Relaxed surfaces of Tl2TiNb12O33 (Cmmm)

Miller indices refer to the conventional cell with roughly a = 8.8 Å, b = 43.0 Å, c = 3.8 Å. A slab's termination, or an adsorbate's site, needn't be the most stable one. Unless it was free, the lattice is the bulk crystal's, which may come from another functional.

A (171) slab (48 Nb, 132 O, 4 Ti and 8 Tl atoms), relaxed in r2SCAN with the first 77 atoms held:
192
Lattice="9.5618 0 0 0.453 24.7837 0 0 0 27.7202" pbc="T T F"
Nb 9.498 23.181 11.558
O 9.562 14.957 11.685
O 1.495 22.059 11.697
Nb 1.79 0.982 11.791
Tl 8.066 8.009 11.76
O 7.858 0.044 11.898
O 0.521 2.264 11.885
O 7.545 12.835 11.856
Nb 6.571 1.312 11.976
Nb 8.003 16.824 11.965
O 7.319 5.062 12.094
Nb 8.882 3.901 12.213
O 6.879 18.178 12.173
O 5.324 11.388 12.307
Ti 5.529 19.673 12.347
O 5.28 3.174 12.387
Nb 1.722 10.661 12.481
O 4.178 21.168 12.521
O 3.285 9.501 12.6
Nb 4.033 13.251 12.718
Nb 3.054 22.523 12.728
O 3.06 1.728 12.837
O 0.522 12.299 12.809
O 2.746 14.519 12.795
Tl 2.538 6.553 12.933
Nb 8.814 13.58 12.903
O 9.562 17.287 12.997
O 1.495 24.389 13.008
Nb 1.559 16.165 13.135
O 0.342 4.865 13.26
O 7.518 15.431 13.305
O 7.862 2.629 13.355
O 5.87 8.606 13.373
O 9.014 22.759 13.443
O 6.879 20.598 13.534
Nb 4.849 10.001 13.654
O 5.823 0.979 13.781
O 5.32 13.975 13.761
O 3.285 11.88 13.939
O 4.781 18.821 13.86
O 4.241 23.668 13.959
Nb 4.26 2.858 14.067
O 2.683 17.045 14.186
O 3.238 4.253 14.347
O 0.548 14.884 14.277
O 1.247 10.23 14.365
O 2.043 22.212 14.416
O 8.767 7.994 14.46
Nb 8.003 21.478 14.585
O 8.066 13.254 14.712
O 9.562 20.356 14.724
Tl 6.571 6.306 14.787
Nb 0.748 24.063 14.817
O 8.587 0.56 14.911
O 6.049 11.131 14.883
O 6.816 23.124 14.925
Nb 6.508 15.12 14.992
Nb 5.529 24.392 15.003
O 5.823 3.358 15.121
Nb 7.386 2.198 15.24
O 5.384 16.475 15.199
O 3.828 9.685 15.334
O 3.785 1.471 15.413
Ti 4.033 17.97 15.373
Nb 0.227 8.958 15.507
O 2.683 19.464 15.548
O 1.79 7.797 15.626
Nb 2.538 11.547 15.744
O 8.588 10.595 15.836
O 1.251 12.815 15.822
Nb 1.559 20.819 15.755
O 1.564 0.024 15.864
Nb 7.319 11.877 15.93
Tl 1.042 4.85 15.96
O 8.066 15.584 16.023
O 9.562 22.685 16.035
Nb 9.625 14.462 16.162
O 7.124 6.749 6.738
O 9.605 18.258 7.285
O 0.659 23.846 7.353
O 2.18 1.377 7.522
O 8.742 4.244 7.604
O 6.622 2.388 7.842
Nb 7.922 5.901 8.001
O 2.31 4.013 8.335
Nb 1.03 0.088 8.427
O 4.576 0.786 8.533
O 9.617 6.682 8.527
O 2.246 11.322 8.511
O 4.227 13.795 8.457
O 8.922 14.896 8.575
O 9.206 1.505 8.731
Nb 3.414 2.353 8.671
Tl 9.542 10.109 8.665
Nb 7.959 2.847 8.801
O 3.122 23.723 8.798
O 1.591 16.759 8.943
Nb 9.815 18.549 8.938
O 8.413 19.972 9.095
Nb 1.167 5.216 9.237
O 5.873 22.671 9.175
O 6.697 13.25 9.333
O 4.446 16.468 9.332
O 6.791 5.155 9.357
Nb 3.132 12.578 9.416
O 2.072 19.126 9.417
Tl 3.593 9.091 9.619
Nb 5.573 14.786 9.614
Ti 7.19 21.238 9.574
Nb 4.721 24.062 9.629
O 4.584 3.465 9.72
O 4.74 11.309 9.659
O 1.774 13.902 9.75
Nb 0.554 15.351 9.711
O 2.518 1.542 10.084
Nb 3.195 17.68 10.077
O 7.386 10.376 10.248
O 9.472 4.292 10.317
O 8.985 17.234 10.287
O 2.131 6.102 10.379
O 8.388 22.333 10.431
O 0.97 24.408 10.464
Nb 6.349 11.775 10.556
O 7.287 2.68 10.72
O 6.768 15.721 10.7
O 6.343 20.538 10.881
O 5.329 0.441 11.002
Nb 5.701 4.544 10.958
O 4.714 13.786 10.972
O 4.34 18.729 11.127
O 0.747 9.706 11.359
O 2.758 11.942 11.391
O 2.278 16.758 11.441
O 3.592 23.853 11.401
O 4.736 5.898 11.457
O 8.413 3.14 16.279
O 6.38 0.748 16.431
O 4.555 7.059 16.379
O 5.945 13.809 16.372
O 7.324 20.878 16.39
O 5.323 18.757 16.629
O 3.796 12.411 16.712
O 4.696 23.654 16.667
Nb 3.375 8.319 16.753
O 1.752 10.228 17.043
O 3.131 17.29 16.997
Nb 2.801 1.103 17.116
O 0.422 19.63 17.058
O 9.019 8.387 17.281
O 8.594 13.22 17.309
O 1.091 15.482 17.285
O 2.195 21.802 17.377
O 1.814 2.49 17.508
O 6.51 11.348 17.641
Nb 6.255 19.957 17.564
Tl 5.125 4.918 17.793
O 4.263 9.481 18.121
Nb 4.768 13.602 18.069
Nb 9.309 22.614 18.067
Nb 3.865 22.859 18.102
O 7.565 23.157 18.07
O 4.399 1.319 18.157
O 7.225 6.247 18.167
Ti 2.341 16.434 18.215
Nb 5.926 0.113 18.28
O 2.467 7.4 18.282
O 4.951 21.071 18.257
O 2.818 24.381 18.361
O 3.641 15.064 18.499
O 7.605 19.024 18.644
Nb 8.019 7.736 18.705
Nb 9.518 19.222 18.705
Nb 1.288 10.924 18.849
O 9.965 23.974 18.889
Nb 5.612 10.543 19.026
O 9.033 11.039 19.002
O 1.817 12.546 19.024
O 6.352 13.939 18.963
O 1.174 17.81 19.098
O 4.433 12.112 19.188
O 5.166 23.592 19.247
O 6.998 0.974 19.34
O 6.684 8.907 19.333
Nb 7.927 12.745 19.299
O 9.578 21.019 19.288
Tl 9.437 1.728 19.475
O 9.379 7.319 19.977
Nb 1.713 7.754 19.971
O 1.898 9.65 20.185
O 6.731 11.519 20.258
O 8.825 13.651 20.423
O 2.569 6.889 21.178

A (131) slab (48 Nb, 132 O, 4 Ti and 8 Tl atoms), relaxed in r2SCAN with the first 95 atoms held:
192
Lattice="9.5618 0 0 -2.5378 22.2172 0 0 0 29.8745" pbc="T T F"
Nb -0.453 12.881 11.734
O 3.032 15.139 11.705
O 5.076 20.264 11.729
O 0.838 10.977 11.847
Nb 4.328 13.249 11.823
O 4.871 3.649 11.865
O 5.597 11.99 12.082
O -1.803 16.932 12.113
Tl 3.58 7.577 12.241
Nb 6.798 10.325 12.212
O 7.613 0.646 12.356
O 0.248 5.482 12.377
Nb 1.269 4.063 12.488
O 0.834 13.862 12.541
O 8.361 9.241 12.643
Nb 6.634 20.991 12.594
O 2.832 2.178 12.725
O 5.624 14.877 12.79
O -1.803 19.631 12.764
Ti -0.453 18.145 13.004
O 0.897 16.66 13.244
O 3.032 21.413 13.218
O -1.201 11.895 13.283
O 2.832 4.832 13.365
Nb 2.021 15.3 13.414
O 0.798 0.211 13.467
Nb 0.362 10.01 13.52
O 1.384 8.591 13.631
O 3.58 13.428 13.652
Nb 4.395 3.748 13.796
Tl 7.613 6.496 13.767
O 5.596 2.083 13.926
O 0.897 19.358 13.895
O 6.323 10.424 14.143
Nb 6.866 0.825 14.185
O 0.794 3.096 14.161
Nb 2.085 1.192 14.274
O 3.58 16.026 14.279
O 5.624 21.151 14.303
O 1.563 11.432 14.395
O 5.417 4.96 14.541
O 0.834 22.168 14.544
Nb 5.139 14.985 14.719
O -1.201 17.738 14.692
Nb 2.021 20.491 14.666
O 4.281 8.298 14.843
O 6.326 13.308 14.84
O 8.135 1.827 14.989
Nb 7.613 12.067 15.111
O 1.537 14.325 15.081
O 3.58 19.449 15.105
O 3.375 2.835 15.242
O -0.658 10.163 15.223
Nb 2.832 12.434 15.199
O 4.102 11.176 15.458
O 6.263 16.118 15.49
Tl 2.085 6.763 15.618
Nb 5.303 9.511 15.588
O 3.58 22.048 15.732
O 8.314 4.668 15.754
Nb -0.226 3.249 15.864
O -0.661 13.048 15.917
O 6.866 8.427 16.019
Nb 5.139 20.176 15.971
O 1.337 1.364 16.102
O 6.263 18.816 16.141
O 4.128 14.063 16.166
Ti -1.948 17.331 16.38
O -0.598 15.845 16.62
O 1.537 20.598 16.595
O 1.337 4.018 16.742
O 6.866 11.081 16.659
Nb 0.526 14.485 16.79
O 6.326 21.613 16.843
Nb 8.429 9.195 16.897
O -0.111 7.776 17.007
O 2.085 12.613 17.029
Tl 6.118 5.681 17.143
Nb 2.9 2.933 17.172
O 4.101 1.269 17.303
O -0.598 18.544 17.271
O 8.861 2.281 17.538
O 4.827 9.609 17.519
Nb 5.37 0.01 17.561
Nb 0.589 0.377 17.65
O 2.085 15.212 17.656
O 4.128 20.337 17.679
O 0.067 10.618 17.771
O 3.922 4.146 17.918
O -0.661 21.354 17.921
Nb 0.526 19.677 18.042
Nb 3.644 14.17 18.095
O 6.866 16.924 18.068
O 2.785 7.484 18.219
O 4.831 12.494 18.216
O 6.926 15.375 6.988
Tl 4.684 10.774 7.263
O 4.657 13.282 7.256
O -0.104 12.12 7.453
O 0.257 14.779 7.552
O 2.5 4.907 7.74
O -2.035 21.865 7.909
Nb -1.144 15.907 7.972
O 7.217 10.116 8.108
O -0.461 17.611 8.144
Nb 5.686 14.33 8.212
Nb 1.293 13.261 8.357
O 4.547 15.906 8.365
O 2.399 11.697 8.497
O 7.068 12.971 8.624
Nb 8.231 11.447 8.733
O 0.467 20.485 8.877
O 2.41 14.501 9.129
O 4.166 2.812 9.242
Nb 3.345 4.519 9.176
O 0.231 10.135 9.334
Nb -1.197 21.352 9.311
O 5.046 5.411 9.453
Tl 8.212 8.148 9.519
Ti 0.084 18.828 9.546
O 7.512 15.653 9.562
O 2.227 17.307 9.646
O -1.61 19.529 9.764
O 7.153 0.179 9.922
O 0.297 12.845 9.896
Nb 3.44 16.073 9.908
O 2.277 0.835 10.057
O 7.322 2.914 10.106
Nb 1.852 10.7 10.15
O 5.141 14.176 10.253
O 2.783 9.233 10.356
O 2.546 20.128 10.463
Nb 6.151 4.312 10.603
O 2.296 4.046 10.721
Nb 8.378 1.386 10.784
Nb 3.497 1.879 10.846
O 7.82 11.266 10.785
O 5.111 16.81 10.856
O -2.472 22.011 10.896
O 3.071 12.181 11.067
O 4.838 0.772 11.185
Nb 3.541 21.3 11.195
Nb 6.591 15.814 11.338
O 0.231 18.498 11.334
O 0.084 2.604 11.539
O 7.061 5.481 11.493
O 5.798 9.062 11.534
O 7.817 14.093 11.564
O 6.641 1.074 18.366
Nb 6.061 11.265 18.461
O 0.024 13.554 18.497
O 1.911 1.945 18.646
O 1.951 18.637 18.638
O 7.443 9.265 18.725
Nb 1.396 11.639 18.677
Nb 3.732 8.769 18.869
O 2.074 21.213 19.025
O 6.973 3.985 19.146
Tl 0.623 5.19 19.117
O 4.796 15.281 19.055
O 2.514 10.183 19.2
Nb 7.852 2.444 19.27
O 2.663 13.126 19.337
O 9.353 0.353 19.476
Ti 5.856 16.855 19.47
O 4.651 18.183 19.478
Nb 3.443 19.684 19.489
O 7.172 12.262 19.568
O -0.532 19.581 19.833
O 4.932 7.666 19.978
O -0.071 2.964 20.11
O 5.35 10.303 20.061
Nb -0.788 13.142 20.151
Nb 6.48 8.773 20.297
O 0.501 11.784 20.403
O 4.596 20.958 20.375
Tl 4.634 4.357 20.557
Nb 1.56 1.71 20.657
O 2.651 0.106 20.913
O 7.326 1.462 20.927
O 7.034 17.441 20.851
O 2.401 19.676 21.101
Nb 5.914 22.174 21.058
Nb -1.601 19.069 21.22
O 2.56 3.008 21.274
O -0.951 14.378 21.327
O 6.783 20.4 21.618
O 7.328 8.581 21.774
Nb 1.002 20.819 21.767
O 0.283 0.946 21.954
O -0.262 19.439 22.479
O 1.699 21.521 23.15
